Relaxed point defects in SbMg2ScN4 (P2/c)

Each is one defect in a periodic cell, named by the atoms that it adds and removes. Nearby atoms may have rearranged, and its site needn't be the most stable one. Unless it was free, the lattice is the bulk crystal's, which may come from another functional.

Zn in place of one Sc atom (Mg24N48Sb12Sc11Zn, charge +1), loosely relaxed in HSE06:
96
Lattice="9.0372 0 4.9727 7.3463 -6.1942 -5.1993 7.3463 6.1942 -5.1993" pbc="T T T"
Sb 14.236 0.794 -9.141
N 12.538 0.722 -7.866
N 14.994 -0.72 -7.814
N 12.347 -2.287 -7.736
Sb 13.283 -0.808 -6.551
Sb 18.749 -0.823 -6.613
Mg 16.056 0.781 -6.638
Sc 10.498 -2.363 -6.48
Mg 10.531 0.79 -6.509
Mg 13.237 2.331 -6.529
Sc 10.545 3.822 -6.525
N 14.186 -2.284 -5.35
N 17.025 -0.721 -5.376
N 8.707 -2.226 -5.28
N 11.562 -0.713 -5.3
N 14.051 0.724 -5.258
N 19.524 0.713 -5.322
N 16.889 2.274 -5.3
N 8.738 3.915 -5.28
N 8.59 -5.494 -5.179
N 8.591 0.73 -5.181
N 11.418 2.279 -5.204
N 11.335 -3.915 -5.121
Mg 17.787 -2.328 -4.062
Mg 20.522 -0.79 -4.093
Sb 17.808 0.813 -4.081
Sc 15.072 2.375 -4.055
Zn 9.594 -3.825 -3.961
Sc 15.059 -3.817 -4.03
Mg 6.914 -2.332 -3.952
Mg 12.297 -2.329 -3.967
Mg 9.603 -0.805 -3.955
Mg 15.064 -0.782 -4.041
Sb 12.338 0.81 -3.993
Sc 9.609 2.37 -3.957
Mg 12.334 3.865 -3.994
Mg 9.616 5.416 -3.963
Sb 6.881 0.808 -3.925
Mg 6.893 3.862 -3.928
N 18.725 2.284 -2.867
N 7.864 -3.926 -2.782
N 13.247 -3.915 -2.78
N 18.569 -0.702 -2.767
N 16.089 0.721 -2.828
N 13.261 2.283 -2.79
N 10.636 -5.519 -2.731
N 15.925 -2.274 -2.724
N 13.114 -0.699 -2.683
N 5.164 0.72 -2.653
N 10.628 0.718 -2.734
N 7.8 2.278 -2.712
N 15.938 3.911 -2.73
N 13.116 5.477 -2.686
N 5.028 -2.284 -2.569
N 10.496 -2.246 -2.633
N 7.645 -0.707 -2.615
N 10.479 3.906 -2.637
Mg 14.122 -5.406 -1.466
Mg 11.387 -3.864 -1.451
Mg 16.854 -3.856 -1.485
Sc 14.126 -2.37 -1.475
Sb 16.838 -0.79 -1.528
Mg 14.128 0.798 -1.473
Mg 16.86 2.329 -1.519
Sc 14.126 3.815 -1.474
Sc 8.705 -2.387 -1.448
Sb 5.929 -0.807 -1.361
Sb 11.414 -0.787 -1.415
Mg 8.683 0.788 -1.408
Mg 5.989 2.335 -1.393
Mg 11.4 2.332 -1.426
Sc 8.674 3.829 -1.396
Mg 3.155 0.79 -1.275
N 15.129 -0.706 -0.258
N 15.141 5.47 -0.255
N 15.003 -3.922 -0.16
N 6.86 -2.282 -0.174
N 12.319 -2.27 -0.221
N 9.678 -0.715 -0.18
N 12.315 3.911 -0.215
N 4.215 -0.718 -0.101
N 12.168 0.728 -0.114
N 9.526 2.275 -0.075
N 14.992 2.283 -0.149
N 6.671 0.738 -0.049
Sc 13.194 -3.817 1.085
Mg 10.459 -2.33 1.112
Mg 13.194 -0.781 1.095
Sb 10.448 0.813 1.134
Sc 13.181 2.376 1.113
Mg 7.722 -0.793 1.151
Sb 4.974 0.795 1.232
N 11.222 -0.71 2.434
N 8.733 0.71 2.38
N 11.36 2.282 2.357
Sb 9.503 -0.825 3.669

Zn in place of one Sc atom (Mg24N48Sb12Sc11Zn, atomic moments summing to 0.7 μB), loosely relaxed in HSE06:
96
Lattice="9.0372 0 4.9727 7.3463 -6.1942 -5.1993 7.3463 6.1942 -5.1993" pbc="T T T"
Sb 14.237 0.797 -9.137
N 12.53 0.715 -7.865
N 14.993 -0.722 -7.813
N 12.348 -2.29 -7.74
Sb 13.279 -0.812 -6.554
Sb 18.747 -0.827 -6.62
Mg 16.052 0.781 -6.64
Sc 10.504 -2.379 -6.478
Mg 10.535 0.783 -6.513
Mg 13.253 2.328 -6.542
Sc 10.543 3.815 -6.525
N 14.185 -2.285 -5.351
N 17.025 -0.724 -5.377
N 8.708 -2.237 -5.286
N 11.56 -0.721 -5.299
N 14.047 0.719 -5.255
N 19.519 0.71 -5.321
N 16.886 2.269 -5.297
N 8.732 3.909 -5.28
N 8.58 -5.505 -5.188
N 8.586 0.726 -5.18
N 11.417 2.271 -5.205
N 11.363 -3.926 -5.141
Mg 17.789 -2.333 -4.06
Mg 20.525 -0.794 -4.095
Sb 17.802 0.808 -4.078
Sc 15.068 2.375 -4.053
Zn 9.588 -3.813 -3.954
Sc 15.058 -3.819 -4.025
Mg 12.301 -2.334 -3.966
Mg 9.603 -0.808 -3.958
Mg 15.063 -0.787 -4.041
Sb 12.334 0.805 -3.991
Sc 9.607 2.371 -3.957
Mg 12.332 3.858 -3.994
Mg 9.61 5.415 -3.962
Mg 6.909 -2.336 -3.95
Sb 6.877 0.803 -3.924
Mg 6.884 3.86 -3.925
N 18.718 2.278 -2.867
N 7.833 -3.927 -2.76
N 13.247 -3.922 -2.781
N 18.565 -0.705 -2.769
N 16.084 0.715 -2.825
N 13.257 2.277 -2.79
N 10.637 -5.521 -2.726
N 15.927 -2.277 -2.724
N 13.114 -0.704 -2.684
N 5.163 0.715 -2.655
N 10.626 0.716 -2.736
N 7.797 2.274 -2.712
N 15.936 3.907 -2.727
N 13.117 5.467 -2.686
N 5.02 -2.286 -2.567
N 10.496 -2.249 -2.63
N 7.646 -0.714 -2.616
N 10.478 3.903 -2.638
Mg 14.121 -5.412 -1.467
Mg 11.386 -3.866 -1.455
Mg 16.855 -3.863 -1.484
Sc 8.693 -2.399 -1.452
Sc 14.123 -2.375 -1.474
Sb 16.842 -0.796 -1.524
Mg 14.122 0.793 -1.47
Mg 16.857 2.326 -1.516
Sc 14.124 3.809 -1.473
Sb 5.929 -0.814 -1.363
Sb 11.406 -0.796 -1.422
Mg 8.675 0.782 -1.402
Mg 5.978 2.33 -1.385
Mg 11.394 2.326 -1.427
Sc 8.67 3.819 -1.396
Mg 3.15 0.783 -1.273
N 15.128 -0.71 -0.258
N 15.135 5.464 -0.254
N 14.999 -3.925 -0.16
N 6.855 -2.282 -0.168
N 12.317 -2.274 -0.222
N 9.68 -0.714 -0.178
N 12.311 3.909 -0.216
N 4.213 -0.724 -0.1
N 6.673 0.727 -0.05
N 12.163 0.722 -0.115
N 9.528 2.271 -0.073
N 14.99 2.276 -0.148
Sc 13.188 -3.819 1.087
Mg 10.455 -2.332 1.113
Mg 7.723 -0.795 1.15
Mg 13.189 -0.787 1.095
Sb 10.444 0.808 1.139
Sc 13.178 2.376 1.114
Sb 4.975 0.789 1.234
N 11.22 -0.717 2.433
N 8.727 0.706 2.38
N 11.361 2.274 2.356
Sb 9.501 -0.825 3.674

Zn in place of one Sc atom (Mg24N48Sb12Sc11Zn, charge -1), relaxed in HSE06:
96
Lattice="9.0372 0 4.9727 7.3463 -6.1942 -5.1993 7.3463 6.1942 -5.1993" pbc="T T T"
Sb 14.247 0.809 -9.13
N 12.523 0.71 -7.865
N 12.353 -2.284 -7.753
N 14.996 -0.722 -7.812
Sb 13.277 -0.812 -6.557
Sb 18.749 -0.818 -6.631
Mg 16.049 0.789 -6.642
Mg 13.279 2.327 -6.562
Sc 10.527 -2.414 -6.453
Mg 10.543 0.782 -6.519
Sc 10.544 3.819 -6.524
N 17.026 -0.722 -5.378
N 14.193 -2.278 -5.35
N 8.705 -2.23 -5.3
N 11.56 -0.721 -5.298
N 14.049 0.718 -5.253
N 19.523 0.714 -5.319
N 16.888 2.27 -5.293
N 8.734 3.906 -5.277
N 8.57 -5.52 -5.203
N 11.403 -3.928 -5.173
N 8.588 0.732 -5.177
N 11.421 2.272 -5.207
Mg 17.794 -2.329 -4.059
Mg 20.529 -0.791 -4.096
Sb 17.805 0.806 -4.079
Sc 15.07 2.382 -4.053
Zn 9.605 -3.789 -3.959
Sc 15.061 -3.819 -4.025
Mg 12.299 -2.339 -3.97
Mg 9.612 -0.808 -3.962
Mg 15.065 -0.785 -4.04
Sb 12.337 0.807 -3.993
Sc 9.607 2.375 -3.956
Mg 12.336 3.863 -3.997
Mg 9.608 5.424 -3.959
Mg 6.914 -2.339 -3.947
Sb 6.878 0.806 -3.922
Mg 6.876 3.863 -3.921
N 18.718 2.279 -2.868
N 13.255 -3.917 -2.781
N 18.567 -0.702 -2.771
N 16.086 0.717 -2.824
N 13.26 2.281 -2.791
N 10.648 -5.524 -2.713
N 7.812 -3.925 -2.742
N 15.928 -2.276 -2.727
N 13.117 -0.7 -2.685
N 5.169 0.711 -2.664
N 10.629 0.725 -2.739
N 7.795 2.275 -2.708
N 15.938 3.91 -2.725
N 13.122 5.471 -2.692
N 5.017 -2.281 -2.566
N 10.507 -2.234 -2.615
N 7.649 -0.715 -2.616
N 10.476 3.903 -2.639
Mg 14.125 -5.411 -1.471
Mg 11.387 -3.864 -1.46
Mg 16.863 -3.863 -1.482
Sc 8.686 -2.413 -1.468
Sc 14.125 -2.371 -1.473
Sb 16.851 -0.799 -1.519
Mg 14.123 0.794 -1.469
Mg 16.859 2.329 -1.513
Sc 14.124 3.819 -1.474
Sb 5.934 -0.812 -1.358
Sb 11.398 -0.799 -1.424
Mg 8.664 0.782 -1.392
Mg 5.934 2.326 -1.352
Mg 11.392 2.328 -1.428
Sc 8.667 3.818 -1.395
Mg 3.155 0.788 -1.266
N 15.129 -0.707 -0.258
N 15.126 5.465 -0.252
N 14.999 -3.92 -0.162
N 6.857 -2.281 -0.163
N 12.322 -2.274 -0.218
N 9.68 -0.71 -0.17
N 14.993 2.278 -0.152
N 12.31 3.912 -0.219
N 4.213 -0.728 -0.104
N 6.694 0.717 -0.051
N 12.167 0.724 -0.119
N 9.534 2.276 -0.075
Sc 13.19 -3.819 1.087
Mg 10.455 -2.329 1.114
Mg 7.725 -0.79 1.149
Mg 13.19 -0.786 1.093
Sb 10.446 0.806 1.137
Sc 13.182 2.38 1.113
Sb 4.968 0.809 1.215
N 11.221 -0.716 2.434
N 8.727 0.711 2.377
N 11.364 2.273 2.351
Sb 9.5 -0.818 3.687
